Relaxed crystal structures

NiInO3 (Cmcm), relaxed in r2SCAN+U:
{"group": "Cmcm", "cell": {"a": 3.462, "b": 5.676, "c": 11.425}, "sites": [["Ni", "4c", 0, 0.3296, 0.25], ["In", "4a", 0, 0, 0], ["O", "4c", 0, 0.9814, 0.25], ["O", "8f", 0, 0.3372, 0.0867]]}

Ni2FeRuO6 (R3), relaxed in r2SCAN+U:
{"group": "R3", "cell": {"a": 5.053, "c": 13.757}, "sites": [["Ni", "3a", 0, 0, 0.351], ["Ni", "3a", 0, 0, 0.65], ["Fe", "3a", 0, 0, 0.1442], ["Ru", "3a", 0, 0, 0.851], ["O", "9b", 0.3201, 0.0168, 0.2498], ["O", "9b", 0.697, 0.9991, 0.7543]]}

MgNiFeRuO6 (R3), relaxed in r2SCAN+U:
{"group": "R3", "cell": {"a": 5.067, "c": 13.868}, "sites": [["Mg", "3a", 0, 0, 0.356], ["Ni", "3a", 0, 0, 0.6502], ["Fe", "3a", 0, 0, 0.1477], ["Ru", "3a", 0, 0, 0.85], ["O", "9b", 0.322, 0.0185, 0.2507], ["O", "9b", 0.6978, 0.9945, 0.7551]]}

NiRuSbO6 (Cmmm), relaxed in r2SCAN+U:
{"group": "Cmmm", "cell": {"a": 6.514, "b": 6.545, "c": 9.17}, "sites": [["Ni", "2a", 0, 0, 0], ["Ni", "2c", 0.5, 0, 0.5], ["Ru", "4k", 0, 0, 0.3336], ["Sb", "4l", 0, 0.5, 0.1701], ["O", "4g", 0.3076, 0, 0], ["O", "8o", 0.3009, 0, 0.3322], ["O", "4j", 0, 0.1825, 0.5], ["O", "8n", 0, 0.1964, 0.1747]]}

LiNiMnRuO6 (R3), relaxed in r2SCAN+U:
{"group": "R3", "cell": {"a": 4.966, "c": 13.741}, "sites": [["Ni", "3a", 0, 0, 0.352], ["Li", "3a", 0, 0, 0.6333], ["Mn", "3a", 0, 0, 0.155], ["Ru", "3a", 0, 0, 0.8396], ["O", "9b", 0.3098, 0.018, 0.2422], ["O", "9b", 0.6748, 0.9818, 0.7529]]}

NaNiRuO4 (Pmc21), relaxed in r2SCAN+U:
{"group": "Pmc2_1", "cell": {"a": 2.964, "b": 10.75, "c": 9.114}, "sites": [["Na", "2a", 0, 0.4144, 0.756], ["Na", "2b", 0.5, 0.0999, 0.2353], ["Ru", "2a", 0, 0.8513, 0.4028], ["Ru", "2a", 0, 0.3636, 0.4403], ["Ni", "2b", 0.5, 0.647, 0.574], ["Ni", "2b", 0.5, 0.1341, 0.5585], ["O", "2a", 0, 0.911, 0.2014], ["O", "2a", 0, 0.2251, 0.096], ["O", "2a", 0, 0.5319, 0.517], ["O", "2a", 0, 0.1861, 0.4156], ["O", "2b", 0.5, 0.5986, 0.7998], ["O", "2b", 0.5, 0.2671, 0.8632], ["O", "2b", 0.5, 0.962, 0.458], ["O", "2b", 0.5, 0.3278, 0.5791]]}

Li3Ni2RuO6 (Fddd), relaxed in r2SCAN+U:
{"group": "Fddd", "origin": 2, "cell": {"a": 5.847, "b": 8.371, "c": 17.66}, "sites": [["Ru", "8a", 0.125, 0.125, 0.125], ["Ni", "16g", 0.125, 0.125, 0.2931], ["Li", "16g", 0.125, 0.125, 0.7883], ["Li", "8b", 0.125, 0.125, 0.625], ["O", "16f", 0.125, 0.3586, 0.125], ["O", "32h", 0.1108, 0.3708, 0.2953]]}

Na3Ni2RuO6 (Fddd), relaxed in r2SCAN+U:
{"group": "Fddd", "origin": 2, "cell": {"a": 6.287, "b": 8.697, "c": 18.237}, "sites": [["Ru", "8a", 0.125, 0.125, 0.125], ["Ni", "16g", 0.125, 0.125, 0.2932], ["Na", "16g", 0.125, 0.125, 0.7856], ["Na", "8b", 0.125, 0.125, 0.625], ["O", "16f", 0.125, 0.3505, 0.125], ["O", "32h", 0.0898, 0.3606, 0.2959]]}

NaNiOsO4 (Pmc21), relaxed in r2SCAN+U:
{"group": "Pmc2_1", "cell": {"a": 2.98, "b": 10.797, "c": 9.185}, "sites": [["Na", "2a", 0, 0.4097, 0.756], ["Na", "2b", 0.5, 0.1008, 0.2381], ["Os", "2a", 0, 0.8524, 0.4052], ["Os", "2a", 0, 0.3654, 0.4393], ["Ni", "2b", 0.5, 0.6462, 0.5754], ["Ni", "2b", 0.5, 0.1345, 0.5612], ["O", "2a", 0, 0.9099, 0.2049], ["O", "2a", 0, 0.2239, 0.096], ["O", "2a", 0, 0.5313, 0.5156], ["O", "2a", 0, 0.1896, 0.4172], ["O", "2b", 0.5, 0.5978, 0.7986], ["O", "2b", 0.5, 0.2664, 0.8643], ["O", "2b", 0.5, 0.965, 0.459], ["O", "2b", 0.5, 0.3303, 0.5795]]}

ZnNi3FeRuO8 (R3m), relaxed in r2SCAN+U:
{"group": "R3m", "cell": {"a": 5.893, "c": 14.721}, "sites": [["Ru", "3a", 0, 0, 0], ["Ni", "9b", 0.4999, 0.5001, 0.5015], ["Fe", "3a", 0, 0, 0.3687], ["Zn", "3a", 0, 0, 0.6381], ["O", "3a", 0, 0, 0.2411], ["O", "3a", 0, 0, 0.7674], ["O", "9b", 0.1583, 0.8417, 0.0813], ["O", "9b", 0.8477, 0.1523, 0.9227]]}

Ni3FeGaTcO8 (R3m), relaxed in r2SCAN+U:
{"group": "R3m", "cell": {"a": 5.914, "c": 14.544}, "sites": [["Tc", "3a", 0, 0, 0], ["Ni", "9b", 0.5004, 0.4996, 0.4992], ["Fe", "3a", 0, 0, 0.3679], ["Ga", "3a", 0, 0, 0.6309], ["O", "3a", 0, 0, 0.2408], ["O", "3a", 0, 0, 0.7573], ["O", "9b", 0.1586, 0.8414, 0.0804], ["O", "9b", 0.8386, 0.1614, 0.9183]]}

Ni3CoFeRuO8 (R3m), relaxed in r2SCAN+U:
{"group": "R3m", "cell": {"a": 5.903, "c": 14.682}, "sites": [["Ru", "3a", 0, 0, 0], ["Ni", "9b", 0.4998, 0.5002, 0.5014], ["Fe", "3a", 0, 0, 0.3689], ["Co", "3a", 0, 0, 0.6368], ["O", "3a", 0, 0, 0.241], ["O", "3a", 0, 0, 0.767], ["O", "9b", 0.1585, 0.8415, 0.0816], ["O", "9b", 0.8479, 0.1521, 0.923]]}

NiRuTaO6 (Cmmm), relaxed in r2SCAN+U:
{"group": "Cmmm", "cell": {"a": 6.587, "b": 6.592, "c": 9.071}, "sites": [["Ni", "2a", 0, 0, 0], ["Ni", "2c", 0.5, 0, 0.5], ["Ru", "4k", 0, 0, 0.3334], ["Ta", "4l", 0, 0.5, 0.1712], ["O", "4g", 0.3084, 0, 0], ["O", "8o", 0.2965, 0, 0.3279], ["O", "4j", 0, 0.1851, 0.5], ["O", "8n", 0, 0.1981, 0.177]]}

NiRuTaO6 (Cmmm), relaxed in HSE06:
{"group": "Cmmm", "cell": {"a": 6.566, "b": 6.582, "c": 9.015}, "sites": [["Ni", "2a", 0, 0, 0], ["Ni", "2c", 0.5, 0, 0.5], ["Ru", "4k", 0, 0, 0.3358], ["Ta", "4l", 0, 0.5, 0.1717], ["O", "4g", 0.3098, 0, 0], ["O", "8o", 0.2939, 0, 0.3291], ["O", "4j", 0, 0.1897, 0.5], ["O", "8n", 0, 0.1983, 0.1789]]}
